Relaxed structures from a DFT study of these cases:
- an O vacancy with added N near the interface of amorphous HfO2 on amorphous In2O3
- an O vacancy near the interface of amorphous HfO2 on amorphous In2O3

They can include metastable forms and reference structures, such as a clean host or a free molecule. Learned potentials proposed many of the starting structures, and made any amorphous part.

A periodic cell (Hf40In52NO157, charge +4, net moment 1 μB), relaxed in HSE06:
250
Lattice="11 0 0 0 11 0 0 0 26.2338" pbc="T T T"
O 10.865 9.481 0.02
Hf 7.722 8.112 0.249
Hf 5.598 5.461 0.332
O 9.521 7.178 0.32
O 5.774 9.454 0.314
O 10.976 4.502 0.365
In 1.79 5.613 0.486
O 3.883 6.393 0.491
O 1.01 0.821 0.6
In 9.8 0.212 0.667
O 7.693 0.867 0.761
O 2.669 3.629 1.001
O 2.703 9.655 1.137
In 4.205 8.257 1.301
In 5.679 0.328 1.415
In 0.699 2.87 1.439
O 3.734 1.246 1.608
O 6.502 7.102 1.585
O 8.625 9.364 1.688
In 10.734 8.285 1.883
O 9.86 1.936 1.967
In 7.888 2.817 2.028
O 1.475 7.112 2.027
O 5.538 4.593 2.115
In 2.064 0.133 2.471
O 6.052 2.003 2.654
In 4.157 3.058 2.669
O 0.859 4.627 2.902
O 0.208 10.091 3.086
O 8.157 4.653 3.155
O 4.252 7.482 3.319
O 5.586 10.208 3.321
O 1.269 1.882 3.358
In 6.318 6.04 3.42
In 7.479 9.283 3.362
In 10.086 5.348 3.596
In 2.343 6.383 3.718
O 10.027 7.438 3.732
In 10.209 1.446 4.025
O 8.182 1.97 4.094
O 3.406 4.507 4.11
O 7.14 7.623 4.435
In 6.273 0.979 4.599
O 4.249 2.039 4.649
In 1.526 3.558 4.626
O 2.64 10.531 4.574
In 4.19 9.035 4.765
O 10.355 3.396 4.96
In 0.734 9.51 5.026
O 7.842 10.452 5.014
In 8.046 3.736 5.227
O 2.21 7.981 5.199
O 6.253 5.125 5.371
O 1.186 5.543 5.512
O 9.142 5.496 5.645
In 8.888 7.513 5.59
O 10.644 0.42 5.782
In 4.703 3.757 5.777
In 3.144 0.902 6.135
O 6.595 2.523 6.186
O 5.087 10.868 6.26
O 1.753 2.589 6.485
O 10.326 8.825 6.489
O 4.623 8.049 6.589
In 8.95 10.461 6.719
In 10.681 4.703 6.825
In 2.427 6.691 6.889
O 4.001 5.291 7.081
In 5.882 6.409 7.098
O 7.573 7.891 7.178
O 4.143 2.402 7.48
In 0.253 1.53 7.59
O 1.835 10.95 7.687
In 5.94 1.427 7.83
O 9.782 3.039 7.786
In 5.667 9.447 7.816
O 7.389 10.867 8.105
O 1.312 5.071 8.18
In 2.75 3.647 8.35
O 9.592 5.825 8.403
O 1.543 7.697 8.453
In 0.473 9.402 8.639
O 10.051 10.953 8.56
O 6.997 5.233 8.652
In 8.064 7.157 9.093
O 5.952 7.855 9.122
O 4.671 10.985 9.103
O 1.435 2.181 9.377
In 8.938 4.024 9.447
In 0.292 6.359 9.53
In 2.685 0.452 9.649
O 6.498 2.296 9.658
O 3.963 4.524 9.804
O 9.945 8.149 9.813
In 8.502 0.244 9.995
In 5.925 4.249 10.112
O 1.468 9.99 10.46
O 9.308 2.118 10.629
O 10.555 4.722 10.664
In 5.508 0.907 10.943
O 6.76 10.238 10.874
In 0.371 2.804 11.127
In 5.731 8.387 11.115
In 3.105 5.724 11.214
O 3.8 7.662 11.191
O 7.663 4.422 11.345
O 7.62 7.33 11.293
O 3.585 1.35 11.39
O 1.217 6.747 11.477
O 2.032 4.011 11.842
In 9.518 8.304 11.835
In 2.075 8.661 11.908
O 9.118 10.375 11.887
O 5.175 5.128 12.202
O 6.753 1.387 12.517
In 8.326 2.747 12.49
O 0.875 1.475 12.787
In 0.182 5.409 12.803
In 7.567 5.911 12.902
In 2.857 2.428 13.039
O 10.245 3.611 13.025
O 0.193 8.91 13.131
O 9.48 6.744 13.25
O 5.934 8.901 13.165
In 7.311 10.483 13.214
N 4.527 4.795 13.291
In 10.469 10.884 13.403
O 3.23 9.16 13.538
O 3.626 5.723 13.598
O 9.231 1.512 14.025
O 7.299 3.652 14.279
O 1.633 3.784 14.376
O 8.924 9.445 14.539
O 3.714 1.187 14.564
O 6.347 6.237 14.597
Hf 0.124 2.543 14.66
O 0.71 6.332 14.674
Hf 4.748 8.291 14.722
In 2.361 10.534 14.802
Hf 10.518 8.021 15.08
O 6.957 0.38 15.16
O 0.541 0.466 15.168
Hf 5.569 4.279 15.182
Hf 2.347 5.433 15.487
O 1.29 8.823 15.599
Hf 8.057 2.171 15.684
O 9.727 3.556 15.72
O 6.436 8.575 15.802
O 3.712 3.907 15.883
O 3.455 7.144 15.98
O 4.027 9.798 15.985
Hf 5.02 0.669 16.205
O 9.125 6.469 16.157
O 6.031 2.585 16.35
Hf 8.141 10.023 16.479
O 9.226 0.782 16.602
O 0.971 2.394 16.635
Hf 7.2 6.885 16.593
O 10.041 9.162 16.838
O 5.872 5.297 16.869
Hf 9.436 4.723 17.313
O 1.818 5.028 17.329
Hf 2.324 8.471 17.293
Hf 0.172 0.757 17.461
O 6.327 10.752 17.494
O 3.713 1.161 17.606
O 8.148 3.182 17.568
Hf 2.641 3.076 17.693
O 7.863 8.354 17.807
O 1.571 10.336 17.816
O 0.758 7.44 18.039
Hf 6.412 3.924 18.231
O 7.764 5.595 18.342
O 4.496 3.44 18.561
O 10.694 4.457 18.753
O 8.578 10.342 18.796
Hf 10.018 8.596 18.871
O 1.57 1.63 18.955
O 3.267 9.016 19.048
O 10.144 1.554 19.055
Hf 6.636 9.668 19.137
O 5.891 7.821 19.335
Hf 2.988 0.096 19.387
Hf 1.269 5.819 19.367
O 3.185 6.302 19.523
O 2.193 3.87 19.604
O 9.05 7.269 19.959
O 5.001 10.63 19.961
Hf 0.282 2.916 20.149
O 6.173 4.469 20.186
O 10.58 9.926 20.246
Hf 7.179 6.434 20.316
Hf 8.986 0.584 20.438
Hf 4.137 3.614 20.55
O 0.489 7.445 20.544
Hf 4.057 7.705 20.474
O 7.232 1.806 20.579
O 3.739 1.653 20.755
O 7.261 10.231 21.044
O 0.342 4.892 21.143
O 2.001 10.698 21.188
O 8.492 5.111 21.295
O 9.63 2.446 21.359
O 5.481 6.719 21.501
Hf 5.68 0.744 21.572
Hf 0.883 9.072 21.742
Hf 7.482 3.486 21.873
Hf 9.947 6.507 21.86
O 1.158 2.442 21.957
O 3.24 4.685 21.963
O 2.792 8.069 22
O 7.817 7.541 22.064
O 5.407 2.814 22.172
O 9.349 0.09 22.378
O 10.035 8.492 22.638
Hf 2.503 1.044 22.82
O 4.281 10.929 22.75
Hf 8.072 9.537 22.908
Hf 1.362 4.41 22.992
O 0.749 6.456 23.095
O 6.459 4.806 23.162
Hf 10.245 1.738 23.314
Hf 6.421 6.831 23.414
O 6.803 0.323 23.504
O 8.241 2.788 23.56
Hf 4.454 4.37 23.627
O 6.158 8.858 23.633
O 0.838 0.565 23.805
O 3.014 2.798 23.805
O 1.163 9.015 23.831
O 9.351 6.226 23.932
O 4.528 6.419 23.95
O 10.801 3.61 23.96
Hf 2.603 7.292 23.99
O 2.503 5.193 24.491
Hf 5.01 10.289 24.56
Hf 10.469 7.86 24.71
O 8.574 8.969 24.805
O 3.134 0.425 24.88
O 3.505 8.899 24.948
O 9.357 1.083 25.041
Hf 7.428 1.738 25.12
In 9.418 4.634 25.273
O 6.899 6.545 25.395
O 4.991 3.851 25.51
O 5.481 1.096 25.596
O 1.253 7.297 25.576
Hf 1.754 10.107 25.559
In 3.54 2.23 25.883
O 7.841 3.572 26.205

A periodic cell (Hf40In52NO157, charge +3), relaxed in HSE06:
250
Lattice="11 0 0 0 11 0 0 0 26.2338" pbc="T T T"
O 10.863 9.484 0.013
Hf 7.722 8.112 0.241
O 10.971 4.496 0.347
Hf 5.611 5.457 0.327
O 9.52 7.182 0.313
O 5.77 9.459 0.314
In 1.789 5.604 0.464
O 3.889 6.386 0.472
O 0.998 0.825 0.599
In 9.792 0.213 0.666
O 7.685 0.875 0.756
O 2.66 3.629 0.997
O 2.694 9.661 1.133
In 4.19 8.255 1.27
In 5.67 0.334 1.415
In 0.684 2.873 1.443
O 3.723 1.25 1.607
O 6.507 7.096 1.571
O 8.622 9.376 1.677
In 10.736 8.28 1.876
O 9.845 1.934 1.976
In 7.876 2.829 2.028
O 1.478 7.102 2.009
O 5.525 4.602 2.117
In 2.054 0.137 2.471
O 6.04 2.01 2.649
In 4.146 3.066 2.67
O 0.838 4.614 2.891
O 0.22 10.071 3.079
O 8.141 4.667 3.151
O 4.252 7.483 3.295
O 5.584 10.221 3.326
O 1.248 1.879 3.361
In 6.28 6.072 3.421
In 7.487 9.31 3.359
In 10.077 5.348 3.607
In 2.331 6.386 3.708
O 10.016 7.434 3.717
In 10.183 1.462 4.043
O 8.159 1.995 4.097
O 3.382 4.523 4.106
O 7.14 7.647 4.42
In 6.26 1 4.609
O 4.231 2.068 4.648
In 1.508 3.56 4.628
O 2.646 10.539 4.579
In 4.19 9.038 4.744
O 10.333 3.409 4.961
In 0.74 9.523 5.031
O 7.854 10.479 5.006
In 8.002 3.771 5.216
O 2.214 7.978 5.188
O 6.218 5.166 5.37
O 1.131 5.553 5.48
In 8.879 7.523 5.583
O 9.115 5.506 5.651
O 10.638 0.42 5.782
In 4.676 3.789 5.787
In 3.141 0.922 6.147
O 6.569 2.564 6.181
O 5.1 10.935 6.268
O 1.736 2.585 6.476
O 10.334 8.82 6.469
O 4.662 8.109 6.561
In 8.947 10.444 6.727
In 10.64 4.689 6.83
In 2.361 6.673 6.875
O 3.965 5.331 7.073
In 5.843 6.446 7.131
O 7.6 7.944 7.186
O 4.126 2.447 7.486
In 0.254 1.524 7.601
O 1.838 10.953 7.695
In 5.934 1.476 7.84
O 9.765 3.016 7.793
In 5.683 9.495 7.809
O 1.281 5.064 8.142
O 7.394 10.912 8.097
In 2.741 3.675 8.4
O 9.576 5.802 8.422
O 1.529 7.689 8.45
O 6.925 5.284 8.643
O 10.055 10.933 8.562
In 0.48 9.397 8.666
O 4.673 0.021 9.097
In 8.057 7.148 9.088
O 5.933 7.898 9.103
O 1.432 2.183 9.38
In 8.95 3.996 9.474
In 0.306 6.336 9.548
In 2.692 0.469 9.67
O 6.49 2.339 9.66
O 3.928 4.572 9.834
O 9.953 8.133 9.822
In 8.506 0.233 10
In 5.902 4.287 10.151
O 1.494 9.985 10.467
O 9.329 2.082 10.642
O 10.572 4.698 10.66
In 5.514 0.94 10.946
O 6.754 10.261 10.856
In 5.734 8.409 11.108
In 0.388 2.773 11.161
O 7.731 4.409 11.285
O 7.594 7.323 11.268
O 3.835 7.638 11.267
O 3.594 1.399 11.387
In 3.172 5.691 11.389
O 1.233 6.745 11.481
O 1.959 4.042 11.845
In 9.496 8.274 11.843
In 2.078 8.642 11.916
O 9.114 10.35 11.888
O 5.312 4.981 12.225
O 6.766 1.397 12.519
In 8.339 2.754 12.491
O 0.907 1.455 12.807
In 0.167 5.402 12.784
In 7.487 5.877 12.869
In 3.008 2.593 13.046
O 10.256 3.589 13.026
O 0.18 8.895 13.127
O 9.438 6.705 13.23
O 5.946 8.929 13.16
In 7.326 10.499 13.221
N 4.522 4.461 13.262
In 10.489 10.883 13.38
O 3.234 9.166 13.534
O 3.682 5.566 13.65
O 9.228 1.495 14.019
O 7.322 3.689 14.278
O 1.644 3.775 14.39
O 8.926 9.439 14.547
O 3.745 1.205 14.568
Hf 0.153 2.523 14.645
O 6.322 6.27 14.6
O 0.716 6.34 14.654
Hf 4.764 8.284 14.707
In 2.381 10.576 14.765
Hf 5.551 4.31 15.141
Hf 10.527 8.025 15.074
O 6.961 0.388 15.162
O 0.539 0.453 15.176
Hf 2.372 5.434 15.442
O 1.29 8.844 15.58
Hf 8.062 2.187 15.671
O 9.748 3.546 15.715
O 6.434 8.591 15.807
O 3.712 3.893 15.926
O 3.45 7.164 15.966
O 4.025 9.804 15.977
Hf 5.022 0.683 16.193
O 9.135 6.477 16.152
O 6.035 2.604 16.331
Hf 8.146 10.033 16.475
O 9.221 0.793 16.605
O 0.982 2.385 16.633
Hf 7.2 6.893 16.577
O 10.053 9.183 16.844
O 5.85 5.34 16.872
Hf 9.447 4.727 17.289
O 1.823 5.04 17.311
Hf 2.337 8.489 17.256
Hf 0.172 0.754 17.45
O 6.335 10.762 17.495
O 3.717 1.159 17.609
O 8.146 3.202 17.552
Hf 2.649 3.093 17.666
O 7.87 8.361 17.802
O 1.573 10.343 17.818
O 0.77 7.452 18.024
Hf 6.401 3.948 18.192
O 7.771 5.607 18.329
O 4.502 3.429 18.562
O 10.696 4.46 18.743
O 8.582 10.346 18.802
Hf 10.029 8.6 18.862
O 1.567 1.629 18.959
O 3.27 9.015 19.035
O 10.14 1.56 19.051
Hf 6.641 9.674 19.127
Hf 1.279 5.822 19.333
O 5.895 7.827 19.329
Hf 2.988 0.102 19.367
O 3.196 6.291 19.528
O 2.195 3.875 19.592
O 9.059 7.269 19.953
O 5.001 10.632 19.958
Hf 0.287 2.92 20.132
O 6.182 4.471 20.169
O 10.586 9.93 20.245
Hf 7.185 6.434 20.293
Hf 8.991 0.588 20.435
Hf 4.139 3.618 20.537
O 0.497 7.451 20.528
Hf 4.061 7.71 20.459
O 7.238 1.803 20.589
O 3.741 1.657 20.756
O 7.258 10.235 21.045
O 0.345 4.899 21.132
O 2.005 10.7 21.188
O 8.492 5.117 21.292
O 9.635 2.452 21.356
O 5.487 6.716 21.488
Hf 5.677 0.748 21.56
Hf 0.889 9.073 21.73
Hf 9.954 6.512 21.842
Hf 7.483 3.49 21.863
O 1.16 2.446 21.95
O 3.241 4.684 21.958
O 2.801 8.074 21.994
O 7.819 7.55 22.055
O 5.41 2.821 22.166
O 9.35 0.094 22.379
O 10.039 8.495 22.631
Hf 2.503 1.047 22.809
O 4.284 10.935 22.751
Hf 8.073 9.539 22.899
Hf 1.363 4.416 22.973
O 0.756 6.465 23.081
O 6.46 4.808 23.16
Hf 10.246 1.744 23.307
Hf 6.419 6.835 23.394
O 6.805 0.326 23.512
O 8.241 2.797 23.558
Hf 4.455 4.372 23.617
O 6.157 8.861 23.631
O 0.839 0.574 23.804
O 3.019 2.797 23.8
O 1.167 9.021 23.824
O 10.802 3.617 23.947
O 9.358 6.229 23.923
O 4.525 6.423 23.931
Hf 2.605 7.295 23.979
O 2.5 5.196 24.482
Hf 5.011 10.295 24.557
Hf 10.469 7.863 24.699
O 8.576 8.972 24.798
O 3.133 0.426 24.879
O 9.357 1.097 25.043
O 3.505 8.899 24.951
Hf 7.425 1.741 25.113
In 9.412 4.632 25.257
O 6.898 6.552 25.38
O 4.987 3.853 25.504
O 5.476 1.101 25.596
O 1.252 7.297 25.567
Hf 1.749 10.112 25.552
In 3.535 2.234 25.878
O 7.828 3.586 26.203

A periodic cell (Hf40In52NO157, charge +3), relaxed in HSE06:
250
Lattice="11 0 0 0 11 0 0 0 26.2338" pbc="T T T"
O 10.864 9.482 0.015
Hf 7.729 8.094 0.244
Hf 5.639 5.435 0.325
O 9.531 7.173 0.32
O 5.761 9.432 0.336
O 10.951 4.514 0.4
In 1.802 5.599 0.482
O 3.912 6.354 0.484
O 0.999 0.836 0.588
In 9.788 0.205 0.672
O 7.686 0.869 0.77
O 2.671 3.622 0.996
O 2.687 9.688 1.115
In 4.131 8.241 1.245
In 5.675 0.317 1.42
In 0.702 2.866 1.417
O 3.743 1.258 1.618
O 6.556 7.047 1.568
O 8.626 9.368 1.681
In 10.772 8.286 1.859
O 9.855 1.942 1.968
In 7.88 2.822 2.029
O 1.555 7.161 1.99
O 5.567 4.574 2.119
In 2.062 0.152 2.453
O 6.061 1.987 2.669
In 4.175 3.068 2.678
O 0.93 4.688 2.892
O 8.166 4.658 3.144
O 0.224 10.098 3.072
O 1.284 1.911 3.331
O 4.276 7.498 3.284
In 6.33 6.055 3.41
In 7.48 9.316 3.355
O 5.583 10.231 3.351
In 10.102 5.327 3.54
In 2.357 6.406 3.707
O 10.1 7.418 3.701
In 10.222 1.487 4.021
O 8.195 2.012 4.123
O 3.454 4.548 4.119
O 7.195 7.635 4.404
In 6.283 1.02 4.62
In 1.576 3.579 4.606
O 2.656 10.577 4.571
O 4.263 2.098 4.677
In 4.191 9.064 4.714
O 10.411 3.444 4.893
In 0.762 9.552 5.016
O 7.844 10.488 5.002
In 8.07 3.775 5.245
O 2.239 8.014 5.18
O 6.278 5.178 5.38
O 1.282 5.566 5.531
In 8.957 7.523 5.543
O 9.194 5.508 5.61
O 10.655 0.452 5.764
In 4.714 3.824 5.816
In 3.148 0.956 6.144
O 6.6 2.586 6.204
O 5.095 10.971 6.296
O 1.772 2.616 6.463
O 10.349 8.869 6.462
O 4.657 8.136 6.551
In 8.953 10.491 6.707
In 10.766 4.757 6.789
In 2.496 6.743 6.899
In 5.945 6.511 7.069
O 7.657 7.88 7.136
O 4.097 5.374 7.163
O 4.149 2.504 7.536
In 0.273 1.574 7.57
O 1.835 0.008 7.684
O 9.81 3.085 7.682
In 5.93 1.462 7.826
In 5.628 9.511 7.849
O 7.376 10.888 8.076
O 1.391 5.106 8.2
O 9.707 5.895 8.318
O 1.554 7.752 8.412
O 10.036 0.014 8.541
In 2.81 3.715 8.5
In 0.464 9.446 8.605
O 7.165 5.183 8.697
O 6.01 7.822 9.034
O 4.624 0.016 9.097
In 8.159 7.186 9.056
In 8.982 4.065 9.331
O 1.413 2.261 9.395
In 0.36 6.387 9.538
In 2.647 0.519 9.667
O 6.497 2.277 9.662
O 9.996 8.187 9.771
In 8.463 0.317 9.987
O 4.034 4.581 10.003
In 5.987 4.242 10.091
O 1.412 10.063 10.432
O 9.245 2.223 10.594
O 10.464 4.79 10.644
O 6.732 10.243 10.771
O 3.781 7.784 10.927
In 5.471 0.902 10.956
In 5.748 8.396 11.043
In 0.311 2.871 11.157
O 7.69 7.382 11.233
O 3.563 1.445 11.365
In 3.172 5.824 11.391
O 1.23 6.816 11.479
O 7.418 4.477 11.563
In 9.599 8.363 11.792
In 2.096 8.729 11.835
O 9.107 10.411 11.847
O 1.92 4.168 11.853
O 6.785 1.327 12.467
In 8.272 2.783 12.539
O 0.861 1.534 12.768
In 0.249 5.418 12.835
In 7.663 6.051 12.901
O 10.193 3.661 13.032
In 2.891 2.554 13.055
O 5.963 8.861 13.092
O 0.224 8.976 13.095
O 4.426 4.164 13.248
O 4.175 6.448 13.227
O 9.571 6.818 13.23
In 7.318 10.453 13.217
O 3.248 9.255 13.442
In 10.466 10.92 13.374
O 9.216 1.504 14.025
N 3.944 5.3 13.984
O 7.257 3.476 14.341
O 1.586 3.781 14.386
O 8.908 9.421 14.509
O 3.714 1.182 14.553
O 6.529 6.08 14.581
Hf 4.672 8.232 14.594
Hf 0.083 2.543 14.672
O 0.744 6.328 14.702
In 2.346 10.563 14.757
Hf 5.503 4.218 15.069
Hf 10.523 8.002 15.065
O 6.925 0.334 15.152
O 0.524 0.478 15.151
Hf 2.375 5.366 15.534
O 1.27 8.851 15.559
Hf 8.003 2.127 15.728
O 6.363 8.482 15.713
O 9.685 3.522 15.751
O 3.639 3.76 16.015
O 3.409 7.136 15.954
O 3.955 9.758 15.957
Hf 4.973 0.635 16.195
O 9.124 6.432 16.16
O 5.976 2.527 16.395
Hf 8.107 9.965 16.449
Hf 7.154 6.825 16.53
O 9.202 0.711 16.608
O 0.927 2.376 16.654
O 5.786 5.276 16.812
O 10.008 9.097 16.823
Hf 2.332 8.483 17.234
Hf 9.393 4.701 17.328
O 1.801 4.993 17.392
Hf 0.137 0.735 17.463
O 6.302 10.693 17.471
O 3.671 1.084 17.624
O 8.097 3.16 17.592
Hf 2.624 3.031 17.696
O 7.788 8.324 17.756
O 1.519 10.307 17.83
O 0.779 7.426 18.025
Hf 6.328 3.912 18.162
O 7.699 5.577 18.311
O 4.463 3.351 18.606
O 10.655 4.437 18.775
O 8.567 10.283 18.806
Hf 10.03 8.556 18.856
O 1.528 1.579 18.987
O 3.243 8.976 19.039
O 10.101 1.534 19.056
Hf 6.622 9.631 19.116
Hf 1.269 5.782 19.345
O 5.867 7.797 19.35
Hf 2.956 0.059 19.38
O 2.162 3.828 19.641
O 3.192 6.23 19.563
O 9.036 7.228 19.925
O 4.982 10.61 19.95
Hf 0.257 2.89 20.148
O 6.152 4.437 20.163
O 10.573 9.891 20.242
Hf 7.156 6.392 20.28
Hf 8.968 0.544 20.437
O 0.469 7.415 20.527
Hf 4.043 7.671 20.466
O 7.223 1.762 20.604
Hf 4.112 3.587 20.563
O 3.705 1.618 20.792
O 7.238 10.2 21.047
O 0.317 4.867 21.162
O 1.982 10.666 21.21
O 8.468 5.087 21.289
O 9.61 2.42 21.366
O 5.47 6.678 21.497
Hf 5.657 0.713 21.555
Hf 0.87 9.038 21.729
Hf 9.931 6.48 21.837
Hf 7.464 3.456 21.86
O 1.122 2.412 21.981
O 3.219 4.666 21.985
O 7.808 7.52 22.047
O 2.783 8.042 22
O 5.393 2.79 22.174
O 9.345 0.062 22.383
O 10.024 8.463 22.628
Hf 2.501 1.022 22.812
O 4.277 10.892 22.757
Hf 8.063 9.509 22.899
Hf 1.346 4.392 22.992
O 0.739 6.445 23.095
O 6.447 4.777 23.169
Hf 10.243 1.72 23.307
Hf 6.412 6.805 23.388
O 6.798 0.296 23.524
O 8.233 2.772 23.558
Hf 4.443 4.353 23.63
O 6.155 8.83 23.645
O 0.839 0.546 23.831
O 3.007 2.777 23.81
O 1.153 8.996 23.823
O 9.348 6.2 23.925
O 4.517 6.402 23.944
O 10.799 3.583 23.99
Hf 2.595 7.272 23.982
O 2.487 5.177 24.502
Hf 5.012 10.271 24.562
Hf 10.465 7.833 24.693
O 8.581 8.95 24.798
O 3.144 0.414 24.878
O 9.35 1.073 25.047
O 3.492 8.878 24.961
Hf 7.423 1.718 25.109
In 9.41 4.615 25.271
O 6.906 6.537 25.374
O 4.992 3.829 25.512
Hf 1.732 10.118 25.523
O 5.479 1.075 25.606
O 1.244 7.276 25.573
In 3.543 2.219 25.88
O 7.82 3.576 26.208

A periodic cell (Hf40In52NO157, charge +2, net moment 1 μB), relaxed in HSE06:
250
Lattice="11 0 0 0 11 0 0 0 26.2338" pbc="T T T"
Hf 7.712 8.108 0.227
Hf 5.629 5.455 0.312
O 9.518 7.18 0.304
O 5.758 9.448 0.302
O 10.963 4.523 0.367
In 1.802 5.617 0.473
O 3.908 6.388 0.462
O 0.989 0.848 0.582
In 9.788 0.219 0.675
O 7.684 0.883 0.757
O 2.666 3.649 0.979
O 2.7 9.706 1.094
In 4.148 8.263 1.265
In 5.669 0.342 1.405
In 0.696 2.89 1.421
O 6.534 7.065 1.548
O 3.732 1.284 1.603
O 8.628 9.384 1.646
In 10.762 8.287 1.851
O 9.84 1.972 1.964
In 7.872 2.872 2.042
O 1.547 7.161 1.982
O 5.555 4.596 2.105
In 2.056 0.165 2.449
O 6.063 2.011 2.648
In 4.173 3.079 2.683
O 0.903 4.685 2.889
O 0.23 10.079 3.028
O 8.161 4.708 3.169
O 1.267 1.938 3.318
O 4.287 7.509 3.292
In 7.487 9.347 3.321
O 5.593 10.241 3.284
In 6.263 6.096 3.415
In 10.103 5.347 3.599
In 2.346 6.421 3.705
O 10.053 7.423 3.684
In 10.204 1.548 4.025
O 8.18 2.076 4.123
O 3.441 4.552 4.12
O 7.159 7.676 4.374
O 2.649 10.59 4.523
In 6.285 1.024 4.612
In 1.56 3.598 4.624
O 4.29 2.087 4.662
In 4.213 9.092 4.752
O 10.381 3.498 4.939
O 7.883 10.533 4.948
In 0.766 9.581 4.996
O 2.239 8.036 5.145
In 8.025 3.836 5.259
O 6.24 5.173 5.356
O 1.245 5.598 5.505
In 8.901 7.577 5.525
O 10.695 0.485 5.711
O 9.154 5.561 5.736
In 4.699 3.797 5.83
In 3.185 0.915 6.144
O 5.071 10.799 6.147
O 6.61 2.564 6.213
O 1.809 2.569 6.417
O 10.323 8.892 6.395
O 4.591 8.028 6.566
In 8.992 10.553 6.666
In 10.744 4.8 6.846
In 2.568 6.749 6.85
In 5.931 6.457 7.145
O 7.594 7.934 7.113
O 4.088 5.293 7.219
O 4.17 2.432 7.5
In 0.355 1.597 7.576
O 1.892 10.941 7.664
O 9.907 3.142 7.815
In 5.682 9.497 7.787
In 6.02 1.55 7.92
O 7.397 10.909 8.034
O 1.48 5.016 8.087
O 1.493 7.705 8.321
O 10.126 0.114 8.418
In 2.904 3.658 8.583
O 7.074 5.314 8.584
O 9.777 5.882 8.65
In 0.44 9.422 8.611
O 4.719 0.042 9.031
In 8.157 7.251 9.031
O 5.939 7.873 9.039
O 1.538 2.131 9.447
In 0.647 6.213 9.531
In 9.165 4.007 9.571
O 9.587 8.81 9.573
In 2.727 0.345 9.669
O 6.411 2.459 9.725
In 8.632 10.859 9.942
O 3.915 4.355 10.237
In 6.026 4.486 10.159
O 1.468 9.914 10.451
O 9.323 1.97 10.61
O 0.104 4.479 10.691
O 6.762 10.162 10.822
In 5.592 0.899 10.905
O 7.875 7.414 11.144
In 5.726 8.162 11.076
In 0.307 2.445 11.189
O 3.669 7.588 11.156
O 7.944 4.407 11.295
O 0.469 7.169 11.309
O 3.629 1.252 11.4
O 5.751 5.968 11.665
In 9.711 8.271 11.706
In 3.721 5.6 11.909
O 9.186 10.304 11.938
In 2.028 8.514 11.97
O 6.774 1.303 12.527
In 8.318 2.687 12.471
O 0.905 1.29 12.808
In 0.09 5.468 12.751
In 7.555 6.036 12.77
O 10.289 3.55 12.975
O 2.129 5.931 13.129
O 6.002 8.803 13.087
In 3.18 2.241 13.153
In 7.348 10.393 13.16
O 4.395 3.98 13.274
O 9.467 6.784 13.29
O 0.285 8.851 13.345
O 3.258 9.178 13.521
In 10.436 10.748 13.525
O 9.257 1.46 14.013
O 1.706 3.495 14.065
O 7.28 3.524 14.253
O 8.904 9.441 14.542
Hf 0.112 2.424 14.599
O 6.422 6.127 14.557
O 3.711 0.984 14.653
Hf 4.811 8.399 14.663
In 2.321 10.333 14.93
Hf 5.487 4.236 14.952
O 0.341 6.024 15.016
O 6.945 0.346 15.147
Hf 10.508 7.873 15.129
O 0.55 0.353 15.245
Hf 2.165 5.165 15.179
N 3.733 6.64 15.198
Hf 8.016 2.134 15.651
O 9.737 3.493 15.666
O 1.42 8.511 15.745
O 6.544 8.574 15.737
O 3.608 3.798 15.902
O 4.079 9.797 16.022
Hf 4.999 0.656 16.237
O 9.008 6.457 16.167
O 5.98 2.58 16.309
O 3.882 7.251 16.384
Hf 8.115 9.982 16.441
O 9.23 0.752 16.596
O 0.968 2.38 16.57
Hf 7.098 6.833 16.551
O 5.778 5.247 16.777
O 10.013 9.112 16.808
Hf 9.434 4.704 17.198
O 1.763 5.04 17.221
Hf 0.167 0.742 17.443
O 8.12 3.195 17.495
O 6.333 10.73 17.49
O 3.669 1.13 17.638
Hf 2.612 3.162 17.621
Hf 2.233 8.312 17.563
O 7.819 8.325 17.841
O 1.489 10.242 17.89
Hf 6.342 3.914 18.101
O 0.538 7.394 18.11
O 7.685 5.574 18.302
O 4.45 3.401 18.568
O 10.628 4.41 18.722
Hf 9.871 8.588 18.828
O 8.538 10.337 18.803
O 1.532 1.656 18.938
O 10.117 1.519 19.055
Hf 6.6 9.671 19.129
O 2.977 6.587 19.197
O 3.287 9.113 19.154
Hf 1.139 5.779 19.338
Hf 2.975 0.153 19.376
O 5.831 7.833 19.354
O 2.176 3.939 19.592
O 9.047 7.182 19.947
O 5.019 10.739 19.928
Hf 0.251 2.895 20.126
O 6.152 4.42 20.133
Hf 7.149 6.38 20.239
O 10.501 9.868 20.258
Hf 8.974 0.556 20.442
Hf 4.003 7.666 20.443
Hf 4.126 3.578 20.536
O 7.232 1.778 20.613
O 0.493 7.384 20.621
O 3.665 1.652 20.81
O 0.278 4.86 21.142
O 7.235 10.216 21.054
O 1.935 10.709 21.202
O 8.441 5.101 21.299
O 9.617 2.428 21.355
O 5.432 6.635 21.446
Hf 5.677 0.734 21.579
Hf 0.836 9.063 21.715
Hf 7.453 3.471 21.856
O 3.226 4.718 21.911
Hf 9.913 6.49 21.85
O 1.126 2.436 21.953
O 7.774 7.545 22.022
O 2.779 8.048 21.985
O 5.388 2.802 22.164
O 9.338 0.077 22.395
O 10.003 8.472 22.638
O 4.265 10.905 22.741
Hf 2.489 1.034 22.794
Hf 8.054 9.516 22.895
Hf 1.342 4.399 22.972
O 0.715 6.426 23.118
O 6.43 4.79 23.164
Hf 10.233 1.735 23.307
Hf 6.392 6.818 23.356
O 6.79 0.312 23.522
O 8.227 2.788 23.554
Hf 4.424 4.381 23.605
O 6.137 8.846 23.621
O 0.829 0.571 23.826
O 2.993 2.81 23.77
O 1.139 9.009 23.808
O 9.315 6.221 23.924
O 4.498 6.432 23.907
O 10.792 3.606 23.965
Hf 2.58 7.291 23.968
O 2.496 5.189 24.471
Hf 5.001 10.285 24.555
Hf 10.455 7.849 24.694
O 8.567 8.97 24.794
O 3.134 0.444 24.864
O 3.477 8.905 24.927
O 9.35 1.103 25.051
Hf 7.419 1.742 25.117
In 9.407 4.637 25.264
O 6.88 6.562 25.346
O 4.979 3.856 25.484
Hf 1.728 10.135 25.516
O 5.471 1.1 25.593
O 1.242 7.292 25.566
In 3.536 2.246 25.867
O 7.812 3.604 26.207
O 10.86 9.492 26.228
